Relaxed structures: P63/mmc Sr(0001) on P63/mmc Ru(0001)

3 cells of Sr(0001) on 7 of Ru(0001), with [01-10] along [5-4-10]; the film is strained by −3.6% and −3.6% in the plane and +0.2% along its normal. The learned potential PET-MAD placed the film on the substrate, for up to three pairs of terminations. DFT then relaxed up to 6 Å on each side of the interface, with the rest of the substrate held and the rest of the film rigid, and the same atoms of each slab alone.

The interface (Ru42Sr12), relaxed in r2SCAN+rVV10:
54
Lattice="-1.3496 7.0126 0 -5.3983 -4.6751 0 0 0 38.4" pbc="T T F"
Ru -5.397 -3.118 7.277
Ru -4.048 -0.78 7.277
Ru -1.349 -0.78 7.277
Ru -5.397 1.557 7.277
Ru -2.698 1.557 7.277
Ru -4.048 3.895 7.277
Ru -1.349 3.895 7.277
Ru -5.398 -1.558 9.329
Ru -2.699 -1.558 9.329
Ru -4.049 0.779 9.329
Ru -1.349 0.78 9.329
Ru -5.398 3.117 9.329
Ru -2.699 3.117 9.329
Ru -1.349 5.455 9.329
Ru -5.399 -3.118 11.481
Ru -4.049 -0.78 11.481
Ru -1.35 -0.78 11.481
Ru -5.399 1.557 11.481
Ru -2.7 1.557 11.481
Ru -4.049 3.895 11.481
Ru -1.35 3.895 11.481
Ru -5.399 -1.552 13.632
Ru -2.707 -1.559 13.632
Ru -4.048 0.776 13.631
Ru -1.355 0.785 13.633
Ru -5.395 3.118 13.632
Ru -2.701 3.118 13.634
Ru -1.355 5.451 13.632
Ru -5.399 -3.098 15.73
Ru -1.367 -0.785 15.731
Ru -5.388 1.552 15.73
Ru -4.052 -0.775 15.755
Ru -2.715 1.568 15.756
Ru -4.041 3.905 15.758
Ru -1.352 3.885 15.757
Ru -5.39 -1.576 17.833
Ru -2.686 -1.534 17.834
Ru -4.07 0.79 17.835
Ru -1.311 0.783 17.77
Ru -5.421 3.09 17.772
Ru -1.367 5.495 17.772
Ru -2.699 3.123 17.855
Sr -6.272 -0.025 20.535
Sr -2.257 0.789 20.535
Sr -4.908 3.92 20.533
Sr -5.825 -2.343 24.214
Sr -4.478 1.553 24.214
Sr -3.127 5.451 24.214
Sr -3.588 -3.108 27.795
Sr -6.287 0.009 27.795
Sr -2.238 0.788 27.795
Sr -5.832 -2.33 31.267
Sr -4.482 1.566 31.267
Sr -3.133 5.462 31.267

The strained slab of P63/mmc Sr(0001) alone (Sr12), relaxed in r2SCAN+rVV10:
12
Lattice="-1.3496 7.0126 0 -5.3983 -4.6751 0 0 0 24" pbc="T T F"
Sr -6.268 0.015 6.764
Sr -2.22 0.794 6.764
Sr -4.919 3.911 6.764
Sr -5.826 -2.337 10.237
Sr -4.476 1.559 10.237
Sr -3.127 5.454 10.237
Sr -6.278 0.012 13.764
Sr -2.23 0.791 13.764
Sr -4.929 3.908 13.764
Sr -5.823 -2.327 17.236
Sr -4.474 1.569 17.236
Sr -3.124 5.465 17.236
